Relaxed point defects in Sb16Se21S3 (P-1)

Each is one defect in a periodic cell, named by the atoms that it adds and removes. Nearby atoms may have rearranged, and its site needn't be the most stable one. Unless it was free, the lattice is the bulk crystal's, which may come from another functional.

Ag in place of one Sb atom (AgS6Sb31Se42, charge -2), relaxed in r2SCAN+rVV10:
80
Lattice="14.0461 -0.0598 -0.0015 -5.0119 13.1232 -0.0068 4.5357 6.5214 11.9805" pbc="T T T"
Sb 3.124 11.112 0.329
Sb 10.249 1.308 0.403
Sb 0.72 7.92 0.439
S 2.811 1.663 0.482
Se 5.254 4.807 0.58
Se 9.778 11.338 0.604
Ag 12.128 4.909 0.66
Se 7.516 8.058 0.652
Se 0.916 10.338 1.53
Se 3.046 13.458 1.547
Sb 14.236 1.123 1.695
Se 10.019 3.524 1.654
Sb 2.357 4.259 1.674
Se -1.443 7.41 1.724
Sb 4.734 7.535 1.721
Sb 7.088 10.816 1.688
Se 13.83 3.71 2.293
Se 2.109 6.931 2.514
Se 4.44 10.212 2.469
Se 6.665 13.505 2.478
Se 5.72 2.036 3.448
Se 7.997 5.353 3.528
Se -1.503 11.929 3.467
S 10.296 8.596 3.676
Sb 8.375 2.742 4.194
Sb 1.109 12.492 4.223
Sb 10.689 5.976 4.318
Sb 12.791 9.13 4.264
Se -2.826 15.232 4.419
Se 4.458 5.311 4.484
Se 6.779 8.597 4.469
Se 9.033 11.875 4.468
Se 11.049 3.259 5.322
Se 1.574 9.75 5.329
Se 3.882 13.025 5.336
S 13.158 6.592 5.421
Sb 11.258 12.756 5.622
Sb -0.533 16.026 5.618
Sb 6.7 6.211 5.685
Sb 9.025 9.463 5.688
Sb 14.175 3.514 6.301
Sb 2.339 6.81 6.347
Sb 4.491 10.194 6.313
Sb 6.857 13.387 6.334
S 0.379 13.036 6.521
Se 2.459 16.364 6.643
Se 9.714 6.551 6.659
Se 12.003 9.868 6.694
Se 4.528 7.716 7.508
Se 6.801 11.01 7.519
Se 9.138 14.284 7.511
Se 16.378 4.349 7.563
Sb 12.434 7.128 7.732
Sb 0.74 10.443 7.695
Sb 2.889 13.635 7.666
Sb 5.208 16.913 7.741
S 3.263 11.022 8.342
Se 7.828 17.555 8.443
Se 15.062 7.684 8.468
Se 5.558 14.274 8.48
Se 6.923 6.058 9.448
Se 9.186 9.295 9.432
Se 11.585 12.58 9.411
Se -0.253 15.805 9.418
Sb 6.502 8.757 10.229
Sb 8.834 11.956 10.224
Sb 11.229 15.186 10.229
Sb -0.72 18.57 10.266
Se 10.512 6.005 10.401
Se 12.713 9.234 10.424
Se 3.268 15.919 10.435
Se 15.238 12.408 10.581
Se 6.182 11.447 11.242
Se 3.875 8.126 11.255
Se 8.445 14.666 11.332
S 10.838 17.852 11.414
Sb 10.447 8.429 11.58
Sb 12.801 11.652 11.617
Sb 15.072 14.942 11.627
Sb 3.213 18.335 11.564

Ag in place of one Sb atom (AgS6Sb31Se42), relaxed in r2SCAN+rVV10:
80
Lattice="14.0461 -0.0598 -0.0015 -5.0119 13.1232 -0.0068 4.5357 6.5214 11.9805" pbc="T T T"
Sb 10.275 1.188 0.297
Sb 0.841 7.93 0.32
Sb 3.121 11.106 0.324
S 2.78 1.671 0.465
Se 5.114 4.801 0.627
Se 7.501 8.052 0.679
Se 9.732 11.467 0.662
Ag 12.074 4.916 0.785
Se 0.901 10.313 1.508
Se 3.061 13.475 1.528
Sb 14.182 1.122 1.629
Se 10.113 3.45 1.557
Sb 2.316 4.318 1.605
Se -1.344 7.324 1.622
Sb 4.742 7.556 1.728
Sb 7.052 10.807 1.715
Se 13.735 3.773 2.349
Se 6.643 13.477 2.438
Se 2.118 6.952 2.467
Se 4.415 10.226 2.479
Se 5.757 2.033 3.454
Se 8.036 5.334 3.497
Se -1.471 11.911 3.469
S 10.334 8.581 3.635
Sb 8.378 2.716 4.232
Sb 1.132 12.493 4.232
Sb 10.714 5.972 4.32
Sb 12.83 9.144 4.293
Se 4.465 5.313 4.444
Se 6.784 8.603 4.438
Se 9.047 11.885 4.427
Se -2.817 15.236 4.363
Se 11.081 3.252 5.33
Se 1.569 9.746 5.331
Se 3.897 13.041 5.335
S 13.188 6.587 5.427
Sb 6.714 6.215 5.635
Sb 9.038 9.459 5.628
Sb 11.252 12.79 5.59
Sb -0.561 16.04 5.594
Sb 14.174 3.523 6.326
Sb 2.361 6.797 6.343
Sb 4.532 10.172 6.343
Sb 6.89 13.383 6.328
S 0.4 13.036 6.522
Se 9.73 6.55 6.645
Se 2.491 16.351 6.639
Se 12.048 9.857 6.68
Se 4.56 7.699 7.5
Se 6.842 10.997 7.508
Se 9.169 14.274 7.505
Se 16.409 4.338 7.558
Sb 12.452 7.121 7.732
Sb 0.769 10.445 7.7
Sb 2.918 13.63 7.664
Sb 5.24 16.917 7.74
S 3.293 11.014 8.361
Se 15.084 7.686 8.456
Se 5.579 14.268 8.468
Se 7.852 17.555 8.465
Se 6.905 6.05 9.447
Se 9.174 9.303 9.432
Se 11.596 12.557 9.486
Se -0.233 15.788 9.513
Sb 6.523 8.713 10.183
Sb 8.774 11.954 10.232
Sb 11.245 15.166 10.248
Sb -0.753 18.585 10.285
Se 10.502 6.006 10.39
Se 12.693 9.236 10.431
Se 3.248 15.93 10.443
Se 15.19 12.428 10.828
Se 3.826 8.172 11.211
Se 6.099 11.466 11.19
Se 8.44 14.684 11.33
S 10.822 17.842 11.422
Sb 10.433 8.404 11.579
Sb 3.225 18.351 11.566
Sb 12.7 11.606 11.719
Sb 15.101 15.021 11.75

Ag in place of one Sb atom (AgS6Sb31Se42, charge -1, atomic moments summing to 0.7 μB), relaxed in r2SCAN+rVV10:
80
Lattice="14.0461 -0.0598 -0.0015 -5.0119 13.1232 -0.0068 4.5357 6.5214 11.9805" pbc="T T T"
Sb 3.118 11.117 0.328
Sb 10.254 1.247 0.351
Sb 0.778 7.942 0.381
S 2.793 1.677 0.481
Se 5.182 4.807 0.602
Se 9.756 11.407 0.629
Ag 12.114 4.9 0.737
Se 7.513 8.059 0.654
Se 0.906 10.339 1.525
Se 3.049 13.469 1.542
Se 10.071 3.491 1.596
Sb 2.341 4.296 1.646
Sb 14.203 1.125 1.673
Se -1.391 7.364 1.663
Sb 4.738 7.552 1.725
Sb 7.076 10.81 1.696
Se 13.79 3.739 2.351
Se 2.116 6.955 2.489
Se 4.429 10.223 2.471
Se 6.649 13.49 2.457
Se 5.724 2.037 3.456
Se 8.011 5.343 3.514
Se -1.496 11.921 3.478
S 10.303 8.591 3.654
Sb 8.366 2.727 4.221
Sb 1.106 12.499 4.233
Sb 10.691 5.979 4.325
Sb 12.797 9.132 4.288
Se -2.828 15.235 4.403
Se 4.452 5.313 4.469
Se 6.774 8.602 4.455
Se 9.031 11.879 4.452
Se 11.053 3.259 5.328
Se 1.561 9.749 5.337
Se 3.882 13.031 5.344
S 13.168 6.589 5.423
Sb 11.245 12.772 5.614
Sb -0.553 16.035 5.615
Sb 6.698 6.218 5.66
Sb 9.02 9.462 5.663
Sb 14.172 3.516 6.31
Sb 2.344 6.805 6.346
Sb 4.501 10.185 6.334
Sb 6.868 13.386 6.333
S 0.377 13.039 6.528
Se 2.471 16.357 6.644
Se 9.709 6.55 6.657
Se 12.021 9.864 6.692
Se 4.535 7.706 7.509
Se 6.811 11.007 7.519
Se 9.146 14.281 7.512
Se 16.383 4.346 7.565
Sb 12.435 7.12 7.733
Sb 0.747 10.441 7.706
Sb 2.895 13.633 7.669
Sb 5.221 16.915 7.747
S 3.274 11.018 8.36
Se 15.063 7.682 8.464
Se 5.559 14.271 8.475
Se 7.837 17.555 8.454
Se 6.915 6.065 9.448
Se 9.176 9.303 9.434
Se 11.582 12.573 9.447
Se -0.242 15.809 9.457
Sb 6.51 8.751 10.216
Sb 8.804 11.961 10.228
Sb 11.227 15.193 10.234
Sb -0.73 18.59 10.27
Se 10.508 6.009 10.395
Se 12.697 9.235 10.427
Se 3.259 15.933 10.44
Se 15.214 12.423 10.717
Se 3.845 8.165 11.245
Se 6.129 11.464 11.228
Se 8.453 14.679 11.327
S 10.831 17.846 11.415
Sb 10.434 8.419 11.581
Sb 3.218 18.351 11.565
Sb 12.746 11.636 11.662
Sb 15.073 14.995 11.683

Ag in place of one Sb atom (AgS6Sb31Se42, charge +2), relaxed in r2SCAN+rVV10:
80
Lattice="14.0461 -0.0598 -0.0015 -5.0119 13.1232 -0.0068 4.5357 6.5214 11.9805" pbc="T T T"
Sb 6.344 1.651 0.027
Sb 10.41 1.25 0.344
Sb -1.38 4.618 0.307
Sb 3.168 10.93 0.264
Sb 0.739 7.892 0.356
S 2.801 1.693 0.527
Se 5.183 4.851 0.586
Se 9.747 11.343 0.613
Se 7.394 8.065 0.679
Se 10.351 3.615 1.536
Se 0.878 10.305 1.482
Se -1.486 6.985 1.554
Se 3.166 13.517 1.562
Sb 14.375 0.96 1.715
Sb 2.381 4.326 1.694
Sb 4.659 7.497 1.728
Sb 7.038 10.738 1.724
Se 6.715 13.49 2.448
Se 13.871 3.614 2.497
Se 2.029 6.958 2.511
Se 4.411 10.276 2.486
Se 5.744 1.991 3.471
Se 8.031 5.308 3.457
Se -1.492 11.853 3.465
S 10.323 8.537 3.598
Sb 8.34 2.673 4.24
Sb 1.108 12.416 4.223
Sb 10.68 5.955 4.31
Sb 12.848 9.094 4.288
Se 4.453 5.292 4.408
Se 6.749 8.599 4.414
Se 9.02 11.857 4.398
Se -2.834 15.193 4.378
Se 1.555 9.706 5.305
Se 3.863 13.002 5.307
Se 11.091 3.222 5.356
S 13.205 6.525 5.433
Sb 6.72 6.184 5.592
Sb 9.022 9.413 5.575
Sb 11.23 12.736 5.574
Sb -0.579 16.041 5.589
Sb 6.848 13.347 6.25
Sb 14.129 3.49 6.378
Sb 2.351 6.788 6.365
Sb 4.567 10.134 6.363
S 0.382 12.979 6.514
Se 9.703 6.534 6.646
Se 2.46 16.347 6.626
Se 12.044 9.807 6.654
Se 4.583 7.677 7.513
Se 6.878 10.967 7.52
Se 9.123 14.19 7.496
Se 16.408 4.321 7.557
Sb 2.839 13.572 7.618
Sb 12.468 7.073 7.717
Sb 0.745 10.382 7.678
Sb 5.204 16.91 7.727
S 3.262 10.994 8.347
Se 5.526 14.246 8.415
Se 15.087 7.645 8.485
Se 7.824 17.518 8.511
Se 6.895 6.056 9.48
Se 11.601 12.473 9.526
Se -0.34 15.805 9.482
Ag 7.567 12.841 9.636
Se 9.637 11.288 10.199
Sb -0.691 18.42 10.203
Sb 6.37 8.67 10.317
Sb 11.09 15.275 10.302
Se 10.419 6.2 10.382
Se 15.025 12.549 10.393
Se 12.752 9.21 10.488
Se 3.194 15.939 10.474
Se 3.925 8.135 11.267
Se 5.937 11.46 11.342
Se 8.303 14.807 11.388
S 10.792 17.807 11.412
Sb 3.196 18.365 11.639
Sb 15.041 14.936 11.678
Sb 12.976 11.569 11.765

Ag in place of one Sb atom (AgS6Sb31Se42, charge +4), relaxed in r2SCAN+rVV10:
80
Lattice="14.0461 -0.0598 -0.0015 -5.0119 13.1232 -0.0068 4.5357 6.5214 11.9805" pbc="T T T"
Sb 10.323 1.245 0.223
Sb -1.517 4.677 0.264
Sb 0.696 7.915 0.319
Sb 3.017 11.112 0.285
S 2.825 1.742 0.543
Se 9.684 11.363 0.535
Se 7.338 8.005 0.611
Se 10.296 3.626 1.443
Se 3.076 13.555 1.445
Se -1.579 7.004 1.507
Se 0.78 10.368 1.455
Sb 14.316 0.996 1.671
Sb 7.044 10.755 1.689
Sb 2.285 4.344 1.815
Se 5.13 4.813 1.804
Sb 4.56 7.692 1.878
Se 6.675 13.453 2.327
Se 13.664 3.6 2.423
Se 4.344 10.425 2.448
Se 1.932 7.036 2.54
Se 5.85 1.867 3.379
Se 8.196 5.326 3.397
Se -1.489 11.866 3.506
S 10.355 8.626 3.62
Se 4.582 5.184 4.105
Sb 1.149 12.403 4.24
Sb 8.565 2.606 4.288
Sb 10.748 6.064 4.311
Sb 12.857 9.171 4.29
Se -2.828 15.169 4.349
Se 6.823 8.659 4.423
Se 9.006 11.936 4.39
Se 11.107 3.274 5.349
Se 1.596 9.706 5.327
Se 3.884 13.053 5.31
Sb -0.469 15.891 5.422
Sb 7.045 6.224 5.543
S 13.257 6.522 5.454
Sb 9.052 9.52 5.612
Sb 11.205 12.759 5.612
Sb 14.212 3.49 6.34
Sb 6.953 13.337 6.338
Sb 2.274 6.901 6.357
Sb 4.619 10.149 6.359
S 0.387 13.008 6.517
Se 9.634 6.63 6.623
Se 2.538 16.348 6.583
Se 12.084 9.813 6.686
Se 16.49 4.35 7.431
Se 4.585 7.677 7.423
Se 9.166 14.246 7.541
Se 6.858 10.986 7.576
Sb 12.585 7.07 7.735
Sb 0.785 10.513 7.651
Sb 2.969 13.628 7.673
Sb 5.274 16.868 7.769
S 3.31 11.051 8.352
Se 15.117 7.664 8.512
Se 5.579 14.265 8.492
Se 7.89 17.499 8.509
Se 6.908 6.095 9.43
Se -0.39 15.864 9.426
Se 9.531 10.086 9.62
Se 10.838 12.019 9.64
Sb -0.629 18.512 10.077
Se 10.33 6.296 10.341
Sb 6.412 8.732 10.33
Sb 11.033 15.472 10.328
Se 12.83 9.177 10.429
Se 14.72 12.541 10.362
Se 3.133 15.952 10.459
Ag 8.453 12.229 10.604
Se 3.948 8.188 11.206
Se 6.11 11.516 11.314
S 10.75 17.774 11.333
Se 8.298 14.651 11.371
Sb 14.896 14.994 11.647
Sb 3.158 18.374 11.634
Sb 10.69 8.405 11.8
Sb 12.818 11.494 11.785

Ag in place of one Sb atom (AgS6Sb31Se42, charge +1, atomic moments summing to 0.7 μB), relaxed in r2SCAN+rVV10:
80
Lattice="14.0461 -0.0598 -0.0015 -5.0119 13.1232 -0.0068 4.5357 6.5214 11.9805" pbc="T T T"
Sb 3.225 11.001 0.202
Sb 10.434 1.32 0.336
Sb -1.45 4.701 0.357
Sb 0.786 7.984 0.368
Se 5.171 4.632 0.582
Se 7.479 8.097 0.595
Se 9.755 11.499 0.64
S 2.683 1.831 0.719
Se 10.306 3.665 1.53
Se 0.926 10.398 1.457
Se 3.154 13.49 1.498
Se -1.481 7.097 1.574
Sb 4.661 7.562 1.617
Sb 14.321 1.064 1.744
Sb 7.059 10.868 1.676
Sb 2.32 4.402 1.849
Se 4.419 10.209 2.428
Se 2.078 7.101 2.547
Se 6.615 13.485 2.485
Se 13.799 3.726 2.584
Se -1.508 11.778 3.447
Se 5.721 1.934 3.477
Se 8 5.265 3.469
S 10.291 8.48 3.618
Sb 8.323 2.608 4.205
Sb 1.107 12.386 4.229
Sb 10.64 5.887 4.3
Sb 12.82 9.058 4.284
Se 4.435 5.24 4.421
Se 6.717 8.539 4.413
Se 8.985 11.771 4.391
Se -2.83 15.128 4.356
Se 1.527 9.667 5.328
Se 3.834 12.955 5.304
Se 11.063 3.141 5.353
S 13.209 6.429 5.459
Sb 11.208 12.669 5.548
Sb 6.691 6.139 5.614
Sb 8.979 9.357 5.59
Sb -0.615 15.987 5.597
Sb 14.032 3.575 6.341
Sb 6.781 13.274 6.295
Sb 2.323 6.785 6.359
Sb 4.578 10.072 6.395
S 0.345 12.931 6.512
Se 9.687 6.46 6.644
Se 2.46 16.279 6.603
Se 12.021 9.743 6.664
Se 9.11 14.17 7.338
Se 16.351 4.3 7.516
Se 4.553 7.636 7.535
Se 6.846 10.905 7.582
Sb 2.85 13.517 7.646
Sb 12.431 7.029 7.725
Sb 0.707 10.366 7.691
Sb 5.145 16.806 7.725
S 3.24 10.954 8.366
Se 15.054 7.614 8.482
Se 5.52 14.171 8.46
Se 7.786 17.45 8.511
Se 11.706 12.728 9.312
Se 6.964 6.264 9.504
Ag 9.025 12.737 9.538
Se -0.22 16.016 9.467
Sb 11.277 15.361 10.194
Sb -0.579 18.676 10.217
Se 10.487 6.119 10.316
Se 12.718 9.271 10.432
Se 9.118 10.324 10.421
Sb 6.488 9.094 10.482
Se 15.032 12.607 10.467
Se 3.242 16.003 10.454
Se 8.283 14.731 11.267
Se 3.851 8.288 11.354
S 10.793 17.914 11.399
Se 5.955 11.617 11.47
Sb 12.638 11.761 11.58
Sb 3.248 18.419 11.579
Sb 15.068 15.001 11.678
Sb 10.862 8.177 11.902

Ag in place of one Sb atom (AgS6Sb31Se42, charge +3, atomic moments summing to 0.7 μB), relaxed in r2SCAN+rVV10:
80
Lattice="14.0461 -0.0598 -0.0015 -5.0119 13.1232 -0.0068 4.5357 6.5214 11.9805" pbc="T T T"
Sb 6.345 1.628 0.058
Sb 10.412 1.24 0.332
Sb -1.389 4.632 0.282
Sb 0.733 7.899 0.345
Sb 3.15 10.94 0.256
S 2.797 1.71 0.52
Se 5.209 4.848 0.604
Se 9.736 11.33 0.613
Se 7.388 8.06 0.691
Se 10.353 3.612 1.523
Se 0.872 10.31 1.484
Se -1.482 6.979 1.554
Se 3.181 13.505 1.572
Sb 14.397 0.956 1.694
Sb 2.376 4.338 1.676
Sb 4.641 7.537 1.745
Sb 7.058 10.729 1.715
Se 6.722 13.476 2.426
Se 13.878 3.609 2.463
Se 2.023 6.975 2.51
Se 4.401 10.259 2.477
Se 5.741 1.978 3.472
Se 8.041 5.315 3.46
Se -1.476 11.848 3.476
S 10.332 8.52 3.607
Sb 8.334 2.677 4.239
Sb 1.125 12.409 4.237
Sb 10.686 5.941 4.312
Sb 12.861 9.082 4.298
Se 4.452 5.289 4.402
Se 6.751 8.598 4.413
Se 9.024 11.847 4.397
Se -2.846 15.19 4.378
Se 11.1 3.203 5.341
Se 1.573 9.694 5.323
Se 3.882 13.001 5.302
S 13.224 6.514 5.445
Sb 6.706 6.181 5.592
Sb 9.028 9.407 5.572
Sb 11.235 12.728 5.566
Sb -0.584 16.037 5.583
Sb 6.859 13.34 6.224
Sb 14.128 3.484 6.389
Sb 2.344 6.783 6.38
Sb 4.562 10.134 6.381
S 0.398 12.978 6.528
Se 2.457 16.344 6.625
Se 9.718 6.514 6.658
Se 12.056 9.796 6.664
Se 4.589 7.672 7.517
Se 6.896 10.981 7.526
Se 9.12 14.174 7.503
Se 16.4 4.307 7.568
Sb 2.839 13.562 7.605
Sb 12.474 7.067 7.723
Sb 0.757 10.381 7.692
Sb 5.222 16.909 7.704
S 3.272 10.998 8.368
Se 5.547 14.226 8.415
Se 15.092 7.645 8.496
Se 7.818 17.51 8.523
Se 6.899 6.046 9.477
Se 11.579 12.493 9.544
Se -0.35 15.795 9.487
Ag 7.577 12.847 9.609
Se 9.632 11.33 10.238
Sb -0.684 18.418 10.193
Sb 6.375 8.657 10.294
Sb 11.084 15.299 10.321
Se 10.421 6.193 10.391
Se 15.022 12.543 10.39
Se 12.728 9.211 10.497
Se 3.193 15.938 10.466
Se 3.935 8.128 11.25
Se 5.943 11.469 11.313
Se 8.3 14.811 11.384
S 10.799 17.799 11.401
Sb 3.204 18.354 11.644
Sb 15.043 14.938 11.679
Sb 12.997 11.556 11.791
